Relaxed surfaces of Ti2Ni3Zn (P63/mmc)

Miller indices refer to the conventional cell with roughly a = 4.9 Å, c = 7.7 Å. A slab's termination, or an adsorbate's site, needn't be the most stable one. Unless it was free, the lattice is the bulk crystal's, which may come from another functional.

A (10-12) slab (24 Ni, 16 Ti and 8 Zn atoms, net moment 13.2 μB), relaxed in r2SCAN with the first 24 atoms held:
48
Lattice="4.835 0 0 0 11.2952 0 0 0 25.6989" pbc="T T F"
Ti 0 2.86 6.447
Ni 1.188 0.243 6.722
Ni 3.647 0.243 6.722
Ni 0 5.395 7.146
Zn 0 7.665 7.119
Ti 2.418 9.186 7.116
Zn 2.418 2.13 7.227
Ni 0 9.913 7.819
Ti 2.418 6.145 7.974
Ni 1.174 3.778 8.355
Ni 3.661 3.778 8.355
Ti 0 1.291 8.655
Ti 2.418 10.99 9
Ni 1.232 8.301 9.198
Ni 3.603 8.301 9.198
Ti 0 5.875 9.606
Ni 2.418 2.187 9.755
Zn 2.418 4.525 10.195
Zn 0 10.172 10.195
Ni 2.418 6.862 10.635
Ti 0 3.175 10.783
Ni 1.245 0.682 11.117
Ni 3.59 0.682 11.117
Ti 2.418 9.452 11.479
Ti 0 7.822 11.74
Ni 1.183 5.281 12.103
Ni 3.652 5.281 12.103
Ti 2.418 2.758 12.386
Ni 0 10.388 12.589
Zn 0 1.433 12.962
Zn 2.418 7.136 13.041
Ni 0 3.788 13.493
Ti 2.418 0.013 13.572
Ni 1.181 8.966 14.049
Ni 3.654 8.966 14.049
Ti 0 6.263 14.211
Ti 2.418 4.657 14.533
Ni 1.244 2.157 14.819
Ni 3.591 2.157 14.819
Ti 0 11.123 15.236
Ni 2.418 7.337 15.416
Ni 2.418 0.549 16.042
Zn 0 3.781 15.996
Ti 0 8.052 16.115
Zn 2.418 9.578 16.134
Ni 1.23 5.681 16.467
Ni 3.605 5.681 16.467
Ti 2.418 3.05 16.737

A (10-12) slab with O added as an adsorbate (48 Ni, 1 O, 32 Ti and 16 Zn atoms, net moment 24.3 μB), relaxed in r2SCAN with the first 48 atoms held:
97
Lattice="9.6701 0 0 0 11.2952 0 0 0 25.6989" pbc="T T F"
Ti 0 2.86 6.447
Ti 4.835 2.86 6.447
Ni 1.188 0.243 6.722
Ni 3.647 0.243 6.722
Ni 6.023 0.243 6.722
Ni 8.482 0.243 6.722
Ni 0 5.395 7.146
Ni 4.835 5.395 7.146
Zn 0 7.665 7.119
Zn 4.835 7.665 7.119
Ti 2.418 9.186 7.116
Ti 7.253 9.186 7.116
Zn 2.418 2.13 7.227
Zn 7.253 2.13 7.227
Ni 0 9.913 7.819
Ni 4.835 9.913 7.819
Ti 2.418 6.145 7.974
Ti 7.253 6.145 7.974
Ni 1.174 3.778 8.355
Ni 3.661 3.778 8.355
Ni 6.009 3.778 8.355
Ni 8.496 3.778 8.355
Ti 0 1.291 8.655
Ti 4.835 1.291 8.655
Ti 2.418 10.99 9
Ti 7.253 10.99 9
Ni 1.232 8.301 9.198
Ni 3.603 8.301 9.198
Ni 6.067 8.301 9.198
Ni 8.438 8.301 9.198
Ti 0 5.875 9.606
Ti 4.835 5.875 9.606
Ni 2.418 2.187 9.755
Ni 7.253 2.187 9.755
Zn 2.418 4.525 10.195
Zn 7.253 4.525 10.195
Zn 0 10.172 10.195
Zn 4.835 10.172 10.195
Ni 2.418 6.862 10.635
Ni 7.253 6.862 10.635
Ti 0 3.175 10.783
Ti 4.835 3.175 10.783
Ni 1.245 0.682 11.117
Ni 3.59 0.682 11.117
Ni 6.08 0.682 11.117
Ni 8.425 0.682 11.117
Ti 2.418 9.452 11.479
Ti 7.253 9.452 11.479
Ti 0 7.822 11.75
Ti 4.835 7.83 11.75
Ni 1.184 5.266 12.104
Ni 3.651 5.295 12.089
Ni 6.019 5.294 12.089
Ni 8.487 5.265 12.105
Ti 2.405 2.738 12.386
Ti 7.265 2.738 12.386
Ni 0 10.378 12.584
Ni 4.835 10.394 12.586
Zn -0.001 1.397 12.994
Zn 4.834 1.43 12.956
Zn 2.397 7.129 13.04
Zn 7.274 7.128 13.04
Ni 0 3.762 13.495
Ni 4.836 3.806 13.459
Ti 2.385 11.285 13.617
Ti 7.283 11.285 13.616
Ni 3.656 8.943 14.009
Ni 6.01 8.94 14.008
Ni 1.18 8.975 14.055
Ni 8.485 8.978 14.057
Ti 0.002 6.197 14.192
Ti 4.837 6.264 14.2
Ti 2.424 4.655 14.525
Ti 7.248 4.655 14.526
Ni 3.59 2.229 14.771
Ni 6.08 2.228 14.772
Ni 1.236 2.136 14.851
Ni 8.434 2.136 14.851
Ti 4.834 11.15 15.228
Ni 2.386 7.37 15.415
Ni 7.282 7.37 15.416
Ti 0.001 11.025 15.489
Ni 2.536 0.587 16.023
Ni 7.139 0.585 16.022
Zn 4.835 3.824 15.98
Zn 9.668 3.781 16.004
Ti 4.829 8.019 16.118
Zn 2.546 9.605 16.127
Zn 7.11 9.604 16.126
Ti 9.665 8.199 16.161
Ni 1.208 5.704 16.441
Ni 6.075 5.713 16.45
Ni 3.59 5.709 16.453
Ni 8.455 5.703 16.45
Ti 2.43 3.071 16.732
Ti 7.237 3.064 16.732
O 0.01 9.844 16.942

A (10-12) slab (48 Ni, 32 Ti and 16 Zn atoms, net moment 26.1 μB), relaxed in r2SCAN with the first 48 atoms held:
96
Lattice="9.6701 0 0 0 11.2952 0 0 0 25.6989" pbc="T T F"
Ti 0 2.86 6.447
Ti 4.835 2.86 6.447
Ni 1.188 0.243 6.722
Ni 3.647 0.243 6.722
Ni 6.023 0.243 6.722
Ni 8.482 0.243 6.722
Ni 0 5.395 7.146
Ni 4.835 5.395 7.146
Zn 0 7.665 7.119
Zn 4.835 7.665 7.119
Ti 2.418 9.186 7.116
Ti 7.253 9.186 7.116
Zn 2.418 2.13 7.227
Zn 7.253 2.13 7.227
Ni 0 9.913 7.819
Ni 4.835 9.913 7.819
Ti 2.418 6.145 7.974
Ti 7.253 6.145 7.974
Ni 1.174 3.778 8.355
Ni 3.661 3.778 8.355
Ni 6.009 3.778 8.355
Ni 8.496 3.778 8.355
Ti 0 1.291 8.655
Ti 4.835 1.291 8.655
Ti 2.418 10.99 9
Ti 7.253 10.99 9
Ni 1.232 8.301 9.198
Ni 3.603 8.301 9.198
Ni 6.067 8.301 9.198
Ni 8.438 8.301 9.198
Ti 0 5.875 9.606
Ti 4.835 5.875 9.606
Ni 2.418 2.187 9.755
Ni 7.253 2.187 9.755
Zn 2.418 4.525 10.195
Zn 7.253 4.525 10.195
Zn 0 10.172 10.195
Zn 4.835 10.172 10.195
Ni 2.418 6.862 10.635
Ni 7.253 6.862 10.635
Ti 0 3.175 10.783
Ti 4.835 3.175 10.783
Ni 1.245 0.682 11.117
Ni 3.59 0.682 11.117
Ni 6.08 0.682 11.117
Ni 8.425 0.682 11.117
Ti 2.418 9.452 11.479
Ti 7.253 9.452 11.479
Ti 0 7.825 11.745
Ti 4.835 7.822 11.738
Ni 1.183 5.281 12.104
Ni 3.652 5.28 12.105
Ni 6.019 5.28 12.105
Ni 8.487 5.281 12.104
Ti 2.417 2.759 12.385
Ti 7.253 2.76 12.385
Ni 0 10.388 12.589
Ni 4.835 10.389 12.589
Zn 0 1.434 12.962
Zn 4.835 1.433 12.961
Zn 2.419 7.137 13.041
Zn 7.252 7.137 13.041
Ni 0 3.79 13.495
Ni 4.835 3.789 13.496
Ti 2.413 0.014 13.569
Ti 7.257 0.015 13.57
Ni 1.181 8.966 14.048
Ni 8.488 8.966 14.048
Ni 3.654 8.968 14.051
Ni 6.016 8.968 14.05
Ti 0.001 6.263 14.213
Ti 4.835 6.265 14.212
Ti 2.418 4.657 14.535
Ti 7.252 4.657 14.535
Ni 1.244 2.158 14.818
Ni 3.593 2.154 14.82
Ni 6.077 2.154 14.82
Ni 8.426 2.159 14.818
Ti 0 11.121 15.237
Ti 4.835 11.115 15.228
Ni 2.418 7.336 15.415
Ni 7.251 7.336 15.415
Ni 2.417 0.547 16.04
Ni 7.253 0.547 16.039
Zn 0 3.782 15.998
Zn 4.835 3.78 15.998
Ti 4.834 8.046 16.119
Ti 9.669 8.05 16.115
Zn 2.417 9.575 16.135
Zn 7.252 9.575 16.135
Ni 1.23 5.68 16.468
Ni 3.605 5.679 16.467
Ni 6.065 5.679 16.467
Ni 8.44 5.681 16.467
Ti 2.417 3.044 16.737
Ti 7.252 3.044 16.737
